Relaxed structures: P63/m Ba4Ta2O9(10-10) on Pnma LaLuO3(100)

1 cell of Ba4Ta2O9(10-10) on 2 of LaLuO3(100), with [1-210] along [001]; the film is strained by +1.1% and −4.8% in the plane and +2.1% along its normal. The learned potential PET-MAD placed the film on the substrate, for up to three pairs of terminations. DFT then relaxed up to 6 Å on each side of the interface, with the rest of the substrate held and the rest of the film rigid, and the same atoms of each slab alone.

The interface (32 Ba, 28 La, 28 Lu, 156 O and 16 Ta atoms), relaxed in r2SCAN+rVV10:
260
Lattice="5.7778 0 0 0 16.5904 0 0 0 57.6" pbc="T T F"
O 3.693 0.135 6.543
O 3.691 4.013 6.544
O 3.693 8.43 6.543
O 3.691 12.308 6.544
O 0.62 2.074 7.088
O 0.62 10.369 7.088
La 2.971 6.224 7.186
La 2.971 14.519 7.186
Lu 5.632 0.097 7.441
Lu 5.629 4.053 7.44
Lu 5.632 8.392 7.441
Lu 5.629 12.348 7.44
La 2.863 2.076 7.546
La 2.863 10.371 7.546
O 5.24 6.221 7.596
O 5.24 14.517 7.596
O 1.671 4.697 8.581
O 1.673 7.745 8.581
O 1.671 12.993 8.581
O 1.673 16.04 8.581
O 4.712 0.478 9.265
O 4.71 3.668 9.264
O 4.712 8.773 9.265
O 4.71 11.963 9.264
O 2.211 2.074 10.048
La 0.128 6.221 10.034
O 2.211 10.37 10.048
La 0.128 14.516 10.034
Lu 2.869 0.005 10.346
Lu 2.869 4.143 10.347
Lu 2.869 8.3 10.346
Lu 2.869 12.438 10.347
O 3.552 6.222 10.601
O 3.552 14.517 10.601
La 5.707 2.074 10.706
La 5.707 10.369 10.706
O 1.131 4.659 11.553
O 1.131 7.784 11.553
O 1.131 12.954 11.553
O 1.131 16.079 11.553
O 4.02 0.511 12.182
O 4.02 3.636 12.182
O 4.02 8.807 12.182
O 4.02 11.931 12.182
O 0.673 2.074 13.075
La 2.809 6.221 13.068
O 0.673 10.369 13.075
La 2.809 14.517 13.068
Lu 0 0 13.357
Lu 0 4.148 13.357
Lu 0 8.295 13.357
Lu 0 12.443 13.357
La 2.969 2.074 13.646
O 5.105 6.221 13.638
La 2.969 10.369 13.646
O 5.105 14.517 13.638
O 1.758 4.659 14.531
O 1.758 7.784 14.531
O 1.758 12.954 14.531
O 1.758 16.079 14.531
O 4.647 0.511 15.16
O 4.647 3.636 15.16
O 4.647 8.807 15.16
O 4.647 11.931 15.16
La 0.08 6.221 16.046
La 0.08 14.517 16.046
O 2.216 2.074 16.053
O 2.216 10.369 16.053
Lu 2.889 0 16.335
Lu 2.889 4.148 16.335
Lu 2.889 8.295 16.335
Lu 2.889 12.443 16.335
La 5.698 2.074 16.624
O 3.562 6.221 16.616
La 5.698 10.369 16.624
O 3.562 14.517 16.616
O 1.131 4.659 17.51
O 1.131 7.784 17.51
O 1.131 12.954 17.51
O 1.131 16.079 17.51
O 4.02 0.511 18.138
O 4.02 3.636 18.138
O 4.02 8.807 18.138
O 4.02 11.931 18.138
O 0.673 2.074 19.031
La 2.809 6.221 19.024
O 0.673 10.369 19.031
La 2.809 14.517 19.024
Lu 0 0 19.313
Lu 0 4.148 19.313
Lu 0 8.295 19.313
Lu 0 12.443 19.313
La 2.969 2.074 19.602
O 5.105 6.221 19.594
La 2.969 10.369 19.602
O 5.105 14.517 19.594
O 1.758 4.659 20.488
O 1.758 7.784 20.488
O 1.758 12.954 20.488
O 1.758 16.079 20.488
O 4.62 0.492 21.093
O 4.603 3.635 21.097
O 4.611 8.814 21.094
O 4.635 11.949 21.101
La 0.05 6.24 21.941
La 0.05 14.5 21.951
O 2.236 2.067 22.092
O 2.233 10.379 22.062
Lu 2.894 4.182 22.339
Lu 2.9 8.277 22.341
Lu 2.9 12.449 22.308
Lu 2.897 16.573 22.315
La 5.674 2.06 22.549
La 5.679 10.372 22.579
O 3.549 14.515 22.61
O 3.555 6.225 22.65
O 0.984 4.513 23.287
O 0.98 7.976 23.269
O 1.07 12.893 23.392
O 1.059 16.108 23.39
O 4.058 0.525 24.099
O 4.053 8.825 24.116
O 4.082 11.943 24.081
O 3.977 3.669 24.193
O 0.484 2.048 25.017
Lu 0.113 4.197 25.088
Lu 0.137 8.242 25.099
La 2.872 14.509 25.125
O 0.454 10.39 25.238
Lu 0.112 12.55 25.182
Lu 0.097 16.482 25.168
La 2.749 2.041 25.49
La 3.058 6.171 25.469
La 2.959 10.413 25.541
O 5.376 6.219 25.564
O 5.129 14.521 25.563
O 1.996 16.456 26.127
O 1.876 4.259 26.237
O 1.929 8.08 26.176
O 1.97 12.642 26.165
O 3.751 10.547 27.799
O 3.587 6.014 27.93
Ba 0.841 6.28 28.113
Ba 0.874 10.31 28.12
O 5.069 8.315 28.806
O 2.368 8.369 29.116
Ta 3.747 6.886 29.599
Ta 3.786 9.819 29.604
O 5.312 10.693 30.27
O 5.239 6.035 30.372
O 2.455 10.78 30.5
O 2.414 6.081 30.66
O 3.925 8.432 31.194
Ba 0.88 8.351 31.448
Ba 0.87 4.194 31.491
Ba 0.858 12.572 31.454
Ba 0.868 0.08 31.717
O 3.509 0.082 31.803
O 5.106 2.34 32.089
O 5.12 14.422 32.101
O 2.183 2.458 32.711
O 2.192 14.279 32.704
Ba 3.748 6.419 33.116
Ba 3.744 10.352 33.127
Ta 3.785 1.576 33.17
Ta 3.782 15.177 33.165
O 0.594 5.982 33.335
O 0.603 10.774 33.326
O 5.197 0.087 33.841
O 2.072 8.382 33.968
O 2.553 0.079 34.197
O 5.263 8.383 34.401
O 4.101 2.446 34.846
O 4.101 14.309 34.84
Ba 0.908 2.035 35.011
Ta 0.909 6.889 34.982
Ta 0.91 9.87 34.983
Ba 0.909 14.724 35.009
O 2.537 6.09 35.476
O 2.537 10.67 35.479
O 5.511 6.032 36.174
O 5.505 10.72 36.176
O 1.147 8.379 36.51
Ba 3.819 8.38 36.747
Ba 3.742 0.085 36.791
Ba 3.778 4.232 36.771
Ba 3.781 12.528 36.767
O 0.636 0.085 37.03
O 2.06 2.422 37.368
O 2.058 14.335 37.364
O 5.031 2.384 38.063
O 5.028 14.378 38.062
Ba 0.876 6.431 38.531
Ba 0.876 10.329 38.529
Ta 0.874 1.575 38.56
Ta 0.876 15.184 38.556
O 3.461 6.01 38.7
O 3.463 10.748 38.699
O 2.308 0.083 39.095
O 4.954 8.38 39.341
O 5.495 0.084 39.562
O 2.366 8.379 39.811
O 1.212 2.446 40.213
O 1.212 14.309 40.207
Ta 3.798 6.889 40.349
Ta 3.799 9.87 40.35
Ba 3.797 2.035 40.378
Ba 3.798 14.724 40.376
O 5.426 6.09 40.843
O 5.426 10.67 40.846
O 2.622 6.032 41.541
O 2.616 10.72 41.543
O 4.035 8.379 41.877
Ba 0.889 4.232 42.138
Ba 0.93 8.38 42.114
Ba 0.892 12.528 42.134
Ba 0.853 0.085 42.158
O 3.525 0.085 42.397
O 4.949 2.422 42.735
O 4.947 14.335 42.731
O 2.142 2.384 43.43
O 2.139 14.378 43.429
Ta 3.763 1.575 43.927
Ba 3.765 6.431 43.898
Ba 3.765 10.329 43.896
Ta 3.764 15.184 43.923
O 0.572 6.01 44.067
O 0.574 10.748 44.066
O 5.197 0.083 44.462
O 2.133 8.377 44.722
O 2.609 0.084 44.935
O 5.252 8.376 45.056
O 4.078 2.48 45.58
O 4.08 14.28 45.576
Ta 0.879 9.878 45.748
Ba 0.912 2.044 45.759
Ta 0.877 6.874 45.75
Ba 0.916 14.719 45.76
O 2.468 5.988 46.229
O 2.467 10.769 46.229
O 5.308 6.087 46.779
O 5.307 10.662 46.776
O 1.12 8.375 47.11
Ba 3.792 8.378 47.166
Ba 3.728 0.086 47.521
Ba 3.78 4.227 47.462
Ba 3.788 12.528 47.454
O 0.617 0.076 47.775
O 2.041 2.41 48.12
O 2.046 14.339 48.122
O 4.991 2.417 48.878
O 4.996 14.326 48.888
Ta 0.859 1.578 49.338
Ta 0.865 15.169 49.34
O 2.34 0.081 49.849
O 5.429 0.079 50.277
O 1.279 2.468 50.918
O 1.287 14.292 50.926
Ba 3.769 1.988 51.017
Ba 3.779 14.762 51.021

The strained slab of P63/m Ba4Ta2O9(10-10) alone (32 Ba, 72 O and 16 Ta atoms), relaxed in r2SCAN+rVV10:
120
Lattice="5.7778 0 0 0 16.5904 0 0 0 38.4" pbc="T T F"
O 3.379 5.998 7.728
Ba 0.878 6.469 7.666
Ba 0.88 10.296 7.67
O 3.383 10.768 7.733
O 5.001 8.382 8.38
O 2.319 8.383 8.802
Ta 3.785 6.886 9.32
Ta 3.787 9.876 9.322
O 5.424 6.037 9.778
O 5.428 10.722 9.785
O 2.587 6.07 10.523
O 2.589 10.693 10.526
O 4.038 8.38 10.871
Ba 0.868 4.237 11.202
Ba 0.925 8.383 11.165
Ba 0.87 12.529 11.201
Ba 0.87 0.089 11.496
O 3.531 0.089 11.542
O 5.127 2.364 11.869
O 5.124 14.402 11.861
O 2.19 2.482 12.427
O 2.188 14.289 12.423
Ta 3.778 1.59 12.909
Ba 3.738 6.429 12.904
Ba 3.739 10.338 12.906
Ta 3.779 15.176 12.905
O 0.577 6 13.068
O 0.577 10.771 13.071
O 5.182 0.087 13.6
O 2.059 8.385 13.717
O 2.529 0.088 13.921
O 5.25 8.383 14.161
O 4.082 2.45 14.593
O 4.083 14.313 14.587
Ta 0.891 6.893 14.729
Ta 0.892 9.874 14.729
Ba 0.89 2.039 14.758
Ba 0.891 14.728 14.755
O 2.519 6.094 15.223
O 2.518 10.674 15.226
O 5.493 6.036 15.921
O 5.487 10.724 15.922
O 1.128 8.383 16.257
Ba 3.724 0.089 16.538
Ba 3.76 4.236 16.518
Ba 3.801 8.384 16.494
Ba 3.763 12.532 16.514
O 0.618 0.089 16.777
O 2.042 2.426 17.115
O 2.04 14.339 17.111
O 5.013 2.388 17.81
O 5.009 14.382 17.809
Ta 0.856 1.579 18.307
Ba 0.858 6.435 18.277
Ba 0.858 10.334 18.276
Ta 0.857 15.188 18.302
O 3.443 6.014 18.447
O 3.445 10.752 18.446
O 2.29 0.087 18.842
O 4.935 8.384 19.087
O 5.477 0.088 19.309
O 2.348 8.383 19.558
O 1.193 2.45 19.96
O 1.194 14.313 19.954
Ba 3.779 2.039 20.125
Ta 3.78 6.893 20.096
Ta 3.781 9.874 20.096
Ba 3.78 14.728 20.122
O 5.408 6.094 20.59
O 5.407 10.674 20.593
O 2.604 6.036 21.288
O 2.598 10.724 21.29
O 4.017 8.383 21.624
Ba 0.835 0.089 21.905
Ba 0.871 4.236 21.885
Ba 0.912 8.384 21.861
Ba 0.874 12.532 21.881
O 3.507 0.089 22.144
O 4.931 2.426 22.482
O 4.929 14.339 22.478
O 2.124 2.388 23.177
O 2.12 14.382 23.176
Ba 3.747 6.435 23.644
Ba 3.747 10.334 23.643
Ta 3.745 1.579 23.674
Ta 3.746 15.188 23.669
O 0.554 6.014 23.814
O 0.556 10.752 23.813
O 5.178 0.087 24.209
O 2.115 8.381 24.469
O 2.591 0.088 24.682
O 5.233 8.38 24.803
O 4.06 2.484 25.327
O 4.062 14.284 25.323
Ba 0.894 2.048 25.506
Ta 0.859 6.878 25.497
Ta 0.861 9.883 25.494
Ba 0.898 14.723 25.507
O 2.45 5.992 25.976
O 2.449 10.773 25.976
O 5.29 6.091 26.526
O 5.288 10.666 26.523
O 1.102 8.379 26.856
Ba 3.774 8.382 26.913
Ba 3.762 4.232 27.208
Ba 3.77 12.533 27.201
Ba 3.71 0.09 27.268
O 0.599 0.08 27.521
O 2.023 2.414 27.866
O 2.028 14.343 27.869
O 4.973 2.421 28.625
O 4.978 14.33 28.634
Ta 0.841 1.582 29.084
Ta 0.847 15.173 29.087
O 2.322 0.085 29.596
O 5.411 0.083 30.023
O 1.261 2.472 30.665
O 1.269 14.296 30.673
Ba 3.75 1.992 30.763
Ba 3.761 14.767 30.767
